Relaxed structures from a DFT study of the asymmetric 52.2° grain boundary (3 -4 0)/(2 -11 10) (Σ75) in fluorite CoSi2

They can include metastable forms and reference structures, such as a clean host or a free molecule. Learned potentials proposed many of the starting structures, and made any amorphous part.

A form of the boundary (169 Co and 338 Si atoms), relaxed in r2SCAN:
507
Lattice="13.552 0 -0.0032 3.1274 15.637 -0.0043 -6.0908 -2.2512 30.2561" pbc="T T T"
Si 7.044 1.304 0.029
Si 7.551 3.852 0.017
Si 8.078 6.499 0.012
Co 7.035 10.832 0.171
Co 4.954 0.374 0.261
Co 5.995 5.543 0.256
Si 3.379 2.022 0.541
Si 3.901 4.652 0.522
Si 5.468 12.473 0.503
Si 5.993 15.088 0.514
Si 4.431 7.244 0.561
Si 4.961 9.851 0.562
Co 1.289 1.102 0.779
Co 3.407 11.504 0.832
Co 2.348 6.309 0.875
Si 13.261 2.758 1.049
Si 14.321 7.975 1.023
Si 14.865 10.561 1.032
Si 12.763 0.15 1.077
Si 13.802 5.355 1.063
Si 15.396 13.176 1.067
Co 11.174 1.799 1.339
Co 12.237 7.022 1.286
Co 13.303 12.262 1.294
Si 10.69 8.694 1.547
Si 9.081 0.855 1.649
Si 10.165 6.075 1.644
Si 11.205 11.375 1.558
Si 11.729 13.944 1.626
Si 9.63 3.469 1.681
Co 8.577 7.772 1.857
Co 9.633 13.042 1.908
Co 7.54 2.541 1.959
Si 6.5 6.789 2.039
Si 7.038 9.495 1.976
Si 7.552 12.091 2.042
Si 6.019 4.233 2.128
Si 5.447 1.604 2.16
Si 8.07 14.708 2.163
Co 5.986 13.729 2.349
Co 3.901 3.315 2.365
Co 5 8.472 2.466
Si 1.796 2.341 2.635
Si 4.409 15.377 2.625
Si 2.293 4.948 2.734
Si 3.43 10.178 2.698
Si 3.912 12.758 2.697
Si 2.906 7.487 2.769
Co 13.774 3.987 2.936
Co 1.37 9.17 2.915
Co 2.338 14.416 2.945
Si 12.788 8.279 3.131
Si 13.349 10.858 3.092
Si 13.781 13.539 3.12
Si 11.145 0.421 3.155
Si 11.687 3.03 3.2
Si 12.226 5.67 3.158
Co 11.26 9.985 3.362
Co 10.149 4.699 3.619
Si 9.248 9.073 3.636
Co 12.164 15.166 3.603
Si 8.69 6.395 3.682
Si 9.69 11.651 3.704
Si 8.044 3.793 3.808
Si 10.106 14.225 3.834
Si 7.517 1.248 3.881
Co 7.124 8.125 3.912
Co 7.581 10.684 3.85
Si 4.483 4.694 4.035
Co 6.58 5.621 4.014
Co 5.425 0.319 4.125
Si 3.807 2.01 4.226
Si 5.452 9.847 4.245
Si 5.995 12.367 4.167
Si 6.457 14.987 4.199
Si 4.816 7.163 4.406
Co 1.723 0.979 4.533
Si 0.11 2.593 4.748
Si 1.858 10.466 4.733
Co 3.933 11.455 4.696
Si -0.335 0.001 4.782
Si 1.321 7.813 4.756
Si 2.375 13.095 4.838
Si 0.673 5.139 4.855
Co 2.803 5.996 4.891
Co 13.821 12.161 4.888
Co 11.595 1.618 5.011
Co 12.734 6.934 5.003
Si 11.206 8.661 5.249
Si 11.757 11.21 5.158
Si 10.63 6.097 5.315
Si 10.015 3.271 5.395
Si 12.199 13.797 5.406
Si 9.486 0.699 5.514
Co 9.157 7.746 5.487
Si 7.744 9.547 5.748
Si 8.07 11.949 5.686
Si 5.735 1.813 5.845
Si 6.441 4.226 5.777
Si 8.569 14.466 5.848
Co 7.977 2.482 5.886
Co 4.186 3.694 5.912
Co 10.237 12.727 5.875
Si 7.225 6.639 6.03
Co 5.808 8.441 5.969
Co 6.437 13.588 5.978
Si 2.293 2.318 6.237
Si 4.726 15.11 6.273
Si 3.938 9.928 6.376
Co 1.75 9.189 6.616
Si 13.733 10.749 6.6
Si 12.536 5.462 6.659
Si 13.213 8.235 6.702
Si 4.463 12.569 6.724
Si 14.21 13.229 6.719
Si 11.711 0.261 6.76
Co 0.335 3.653 6.757
Si 11.817 2.812 6.935
Si 2.388 4.683 6.874
Co 2.735 14.21 6.944
Si 2.585 7.177 6.958
Co 11.575 10 7.116
Si 4.647 7.914 7.675
Co 8.381 10.611 7.686
Co 12.951 15.023 7.73
Si 3.182 0.305 7.774
Co 4.072 2.288 7.763
Si 5.075 4.417 7.837
Si 7.814 4.631 7.836
Co 8.763 6.729 7.806
Si 9.794 8.749 7.81
Si 6.846 12.339 7.79
Si 8.352 1.233 7.893
Co 9.632 3.217 7.949
Si 7.23 8.484 7.855
Si 11.717 13.055 7.94
Si 5.673 0.737 7.973
Si 9.327 12.689 8.017
Co 7.843 14.386 7.966
Si 10.516 5.274 8.228
Si 10.824 1.406 8.621
Co 0.776 7.739 8.627
Co 13.442 11.608 8.597
Si 0.108 2.104 8.701
Si -0.252 5.649 8.831
Si 12.798 9.372 8.81
Si 1.644 9.887 8.798
Si 1.134 13.534 8.878
Co 1.338 0.164 9.026
Co 1.305 4.01 9.025
Si 3.652 13.703 9.015
Si 2.239 6.008 9.104
Si 4.262 10.017 9.212
Co 5.171 12.048 9.166
Si 2.582 2.173 9.395
Si 4.845 6.238 9.531
Co 5.764 8.321 9.54
Si 6.823 10.416 9.496
Si 6.16 14.151 9.491
Co 6.378 4.572 9.635
Si 5.275 2.569 9.671
Si 7.408 6.644 9.694
Co 6.97 0.988 9.754
Si 8.032 3.009 9.819
Si 9.404 10.849 9.812
Si 8.996 14.585 9.841
Si 8.511 -0.706 9.866
Si 9.929 7.09 9.899
Co 10.957 9.17 9.943
Co 10.536 12.905 9.927
Si 10.517 3.45 10.177
Co 11.574 5.466 10.268
Si 11.992 11.238 10.338
Co -1.484 1.72 10.438
Si 12.606 7.5 10.397
Si 11.043 -0.303 10.49
Si -0.397 3.773 10.609
Si 1.074 11.619 10.623
Si 1.673 7.882 10.8
Co 2.664 9.956 10.807
Co 2.154 13.653 10.773
Si 0.054 0.06 10.897
Si 3.711 11.985 10.978
Si 2.205 4.141 11.074
Co 3.248 6.199 11.094
Si 2.598 0.407 11.163
Si 4.219 8.282 11.229
Co 3.719 2.415 11.345
Si 6.281 12.329 11.282
Si 4.795 4.476 11.387
Co 7.325 14.4 11.416
Si 5.343 0.797 11.513
Si 6.861 8.629 11.521
Co 7.877 10.699 11.503
Si 8.935 12.743 11.64
Si 7.405 4.906 11.676
Co 8.447 6.969 11.695
Si 7.917 1.217 11.838
Si 9.463 9.027 11.753
Co 8.994 3.26 11.886
Co 9.469 -0.466 12.018
Si 10.025 5.321 11.993
Si 11.533 13.134 12.005
Si 12.027 9.389 12.13
Si 10.53 1.603 12.21
Co 13.085 11.431 12.303
Si -0.975 5.682 12.373
Co 0.057 7.744 12.419
Si 0.576 13.486 12.447
Si -0.454 1.978 12.541
Si 1.116 9.788 12.548
Co 0.582 4.024 12.676
Si 1.634 6.077 12.748
Si 3.197 13.887 12.794
Co 1.107 0.306 12.877
Si 3.707 10.168 12.903
Si 2.13 2.351 12.989
Co 4.761 12.217 12.99
Si 4.266 6.444 13.141
Si 5.79 14.266 13.124
Co 5.292 8.504 13.205
Si 6.334 10.551 13.233
Si 4.799 2.729 13.336
Si 5.288 -0.985 13.442
Co 5.847 4.779 13.37
Si 6.883 6.837 13.422
Co 6.362 1.062 13.533
Si 7.421 3.111 13.605
Si 8.926 10.931 13.564
Si 7.92 -0.608 13.749
Co 9.976 12.984 13.671
Si 9.465 7.206 13.758
Co 10.494 9.265 13.806
Si 9.993 3.501 13.965
Si 11.529 11.316 13.977
Si 10.499 -0.221 14.111
Co 11.034 5.548 14.064
Si 12.065 7.601 14.137
Co -1.996 1.826 14.235
Si 0.584 11.689 14.341
Si -0.959 3.882 14.379
Si -0.453 0.156 14.549
Si 1.098 7.973 14.491
Co 1.625 13.743 14.462
Co 2.146 10.023 14.586
Si 1.63 4.26 14.73
Si 3.19 12.071 14.684
Co 2.662 6.313 14.786
Si 2.166 0.543 14.906
Si 3.703 8.36 14.861
Co 3.204 2.598 14.991
Si 4.241 4.648 15.035
Si 5.802 12.453 15.036
Co 6.854 14.508 15.123
Si 4.779 0.925 15.218
Si 6.341 8.731 15.219
Co 7.377 10.781 15.263
Si 8.415 12.836 15.349
Si 6.878 5.019 15.393
Co 7.92 7.066 15.468
Si 8.951 9.119 15.524
Si 7.391 1.308 15.57
Co 8.435 3.356 15.668
Si 11.034 13.223 15.705
Co 8.957 -0.364 15.792
Si 9.483 5.406 15.763
Si 9.997 1.69 15.913
Si 11.54 9.497 15.875
Co 12.577 11.553 16.019
Si -1.484 5.777 16.118
Si 0.083 13.6 16.143
Co -0.452 7.831 16.19
Si -0.948 2.063 16.277
Si 0.588 9.878 16.289
Co 0.087 4.113 16.448
Si 1.117 6.172 16.496
Si 2.661 13.987 16.506
Co 0.605 0.395 16.583
Si 3.161 10.268 16.649
Si 1.656 2.448 16.69
Co 4.219 12.317 16.721
Si 3.699 6.542 16.832
Si 5.293 14.364 16.812
Co 4.734 8.599 16.884
Si 5.782 10.65 16.918
Si 4.247 2.827 17.021
Co 5.289 4.875 17.049
Si 4.791 -0.887 17.13
Si 6.316 6.935 17.114
Co 5.821 1.162 17.264
Si 8.451 11.028 17.265
Si 6.874 3.211 17.351
Co 9.475 13.073 17.377
Si 7.384 -0.509 17.46
Si 8.948 7.302 17.506
Co 10 9.354 17.578
Si 9.466 3.591 17.706
Si 11.036 11.401 17.714
Si 10.006 -0.107 17.807
Co 10.524 5.634 17.835
Si 11.556 7.697 17.881
Co -2.504 1.948 17.951
Si 0.052 11.776 18.044
Si -1.445 3.99 18.124
Si -0.952 0.245 18.249
Co 1.112 13.845 18.236
Si 0.557 8.058 18.261
Co 1.587 10.119 18.368
Si 2.664 12.162 18.416
Si 1.118 4.352 18.501
Si 1.647 0.636 18.615
Co 2.134 6.409 18.56
Si 3.176 8.472 18.578
Si 3.72 4.75 18.733
Si 5.238 12.582 18.741
Co 3.256 -1.021 18.839
Co 2.704 2.68 18.751
Si 5.787 8.903 18.867
Co 6.863 10.964 18.91
Si 4.301 1.049 18.972
Si 6.363 5.097 19.025
Si 7.984 12.972 19.091
Co 7.333 7.179 19.16
Si 8.376 9.238 19.18
Si 6.87 1.394 19.276
Co 7.918 3.423 19.447
Si 10.528 13.319 19.357
Co 8.427 -0.274 19.481
Si 8.908 5.496 19.454
Si 9.508 1.76 19.631
Si 10.978 9.606 19.645
Co 12.065 11.659 19.816
Si -0.462 13.682 19.764
Si -1.411 2.141 19.917
Si -2.024 5.879 19.857
Co -0.993 7.913 19.986
Si 0.064 9.929 20.077
Co 0.045 0.474 20.327
Co -0.376 4.209 20.311
Si 1.585 -1.206 20.413
Si 1.177 2.53 20.442
Si 0.652 6.289 20.355
Si 2.55 10.37 20.435
Si 2.07 14.084 20.388
Co 3.611 12.391 20.5
Si 3.173 6.735 20.561
Co 4.203 8.807 20.619
Si 5.307 10.81 20.583
Co 4.818 5.058 20.715
Si 5.736 7.141 20.723
Si 4.421 -0.772 20.763
Si 3.758 2.963 20.758
Si 7.999 11.206 20.859
Si 6.32 3.362 21.042
Co 5.41 1.331 21.088
Si 6.929 -0.324 21.239
Si 8.342 7.371 21.151
Co 9.277 9.369 21.229
Co 9.243 13.215 21.228
Si 9.447 -0.155 21.376
Si -2.217 4.007 21.444
Si 10.833 7.73 21.423
Si 8.937 3.492 21.456
Co 9.805 5.64 21.627
Si 10.473 11.275 21.553
Si -0.243 11.972 21.633
Co -2.861 1.771 21.658
Si 0.065 8.105 22.027
Si 1.254 0.69 22.237
Co 2.739 -1.007 22.288
Si -1.136 0.324 22.314
Co 0.95 10.162 22.305
Si 4.908 12.642 22.281
Si 0.787 4.63 22.444
Si 3.351 4.895 22.4
Co 1.818 6.65 22.448
Si 2.767 8.747 22.418
Si 5.507 8.962 22.417
Si 2.229 12.146 22.361
Co -2.369 -1.644 22.524
Si 3.736 1.04 22.465
Co 6.509 11.091 22.491
Si 7.4 13.074 22.48
Co 2.2 2.768 22.568
Si 5.934 5.465 22.579
Co -0.994 3.379 23.138
Co 7.847 -0.832 23.311
Si 7.997 6.202 23.296
Si -1.235 10.567 23.319
Si 8.193 8.696 23.38
Si -3.629 0.149 23.535
Si 6.119 0.81 23.53
Co 10.246 9.726 23.497
Si -1.129 13.118 23.495
Co 8.831 4.189 23.638
Si -2.631 5.144 23.552
Si -1.954 7.916 23.595
Si -3.152 2.63 23.654
Si 6.643 3.45 23.878
Si 5.855 -1.731 23.982
Si 8.288 11.061 24.017
Si 3.356 6.74 24.225
Co 4.144 -0.209 24.276
Co 4.773 4.938 24.285
Co 6.395 9.685 24.342
Si 2.013 -1.088 24.406
Co 0.345 0.651 24.379
Co 2.605 10.896 24.368
Si 4.847 11.565 24.409
Si 2.837 3.832 24.507
Si 4.14 9.153 24.477
Si 2.512 1.429 24.569
Si 1.095 12.679 24.74
Si -1.617 -0.418 24.848
Co 1.425 5.633 24.767
Si -0.049 7.282 24.939
Si 0.566 10.108 24.859
Si -0.625 4.718 25.005
Si -1.176 2.168 25.096
Co -1.013 11.761 25.243
Co -2.153 6.445 25.251
Si 8.206 0.284 25.416
Co -3.239 1.217 25.366
Co 7.779 7.383 25.363
Si 9.908 8.24 25.399
Si 8.724 2.913 25.521
Si 9.261 5.566 25.498
Si 10.472 10.785 25.506
Si 10.916 13.378 25.472
Co 6.648 1.924 25.558
Co 8.858 12.4 25.721
Si 5.765 6.215 25.848
Si 5.129 3.532 26.01
Si 6.774 11.369 26.028
Si 4.124 -1.608 26.056
Si 4.586 1.011 26.087
Co 5.156 13.06 26.129
Co 4.001 7.758 26.24
Si 6.098 8.685 26.22
Co 3.458 5.254 26.343
Si 0.475 -0.847 26.42
Co 3 2.695 26.404
Si 2.538 9.586 26.446
Si 3.064 12.131 26.373
Si 0.891 1.728 26.55
Si 1.333 4.306 26.618
Si 1.891 6.983 26.572
Co 0.432 8.68 26.636
Co -1.583 -1.787 26.651
Co -0.678 3.394 26.892
Si -3.199 -0.16 27.134
Si -2.206 5.099 27.123
Si -1.644 7.709 27.097
Si -1.106 10.349 27.054
Si -0.564 12.958 27.1
Si -2.768 2.521 27.162
Co 8.243 -1.037 27.309
Co 9.212 4.209 27.34
Co -3.193 9.392 27.319
Si 7.675 5.892 27.485
Si 8.288 8.431 27.52
Si 6.173 -1.998 27.629
Si 6.67 0.621 27.557
Si 7.151 3.201 27.556
Si 8.785 11.037 27.619
Co 5.582 4.907 27.788
Co 4.595 -0.35 27.905
Co 6.68 10.064 27.889
Si 2.511 -1.329 28.091
Si 4.562 9.146 28.126
Si 5.135 11.775 28.094
Si 3.029 1.288 28.212
Si 4.081 6.59 28.215
Co 0.948 0.337 28.346
Si 3.543 3.883 28.278
Co 3.042 10.838 28.295
Co 2.004 5.607 28.397
Si -1.147 -0.565 28.629
Si 0.416 7.304 28.611
Si 0.951 9.91 28.573
Si 1.5 12.524 28.605
Si -0.624 2.003 28.696
Si -0.109 4.685 28.707
Co -0.593 11.58 28.915
Co -2.721 1.116 28.961
Co -1.655 6.357 28.969
Si -4.815 0.203 29.188
Si -4.284 2.817 29.222
Si -3.74 5.404 29.231
Si -3.221 8.024 29.191
Si -2.68 10.621 29.205
Si -2.181 13.229 29.178
Co 7.175 1.875 29.423
Co 8.233 7.07 29.379
Co 9.293 12.277 29.475
Si 4.588 -1.71 29.74
Si 5.62 3.528 29.692
Si 6.15 6.135 29.693
Si 6.68 8.727 29.732
Si 7.203 11.357 29.714
Si 5.113 0.905 29.752
Co 4.586 7.836 29.998
Co 5.627 13.005 29.993
Co 3.546 2.546 30.083
Si 2.504 6.88 30.243
Si 3.03 9.527 30.237
Si 3.538 12.075 30.225
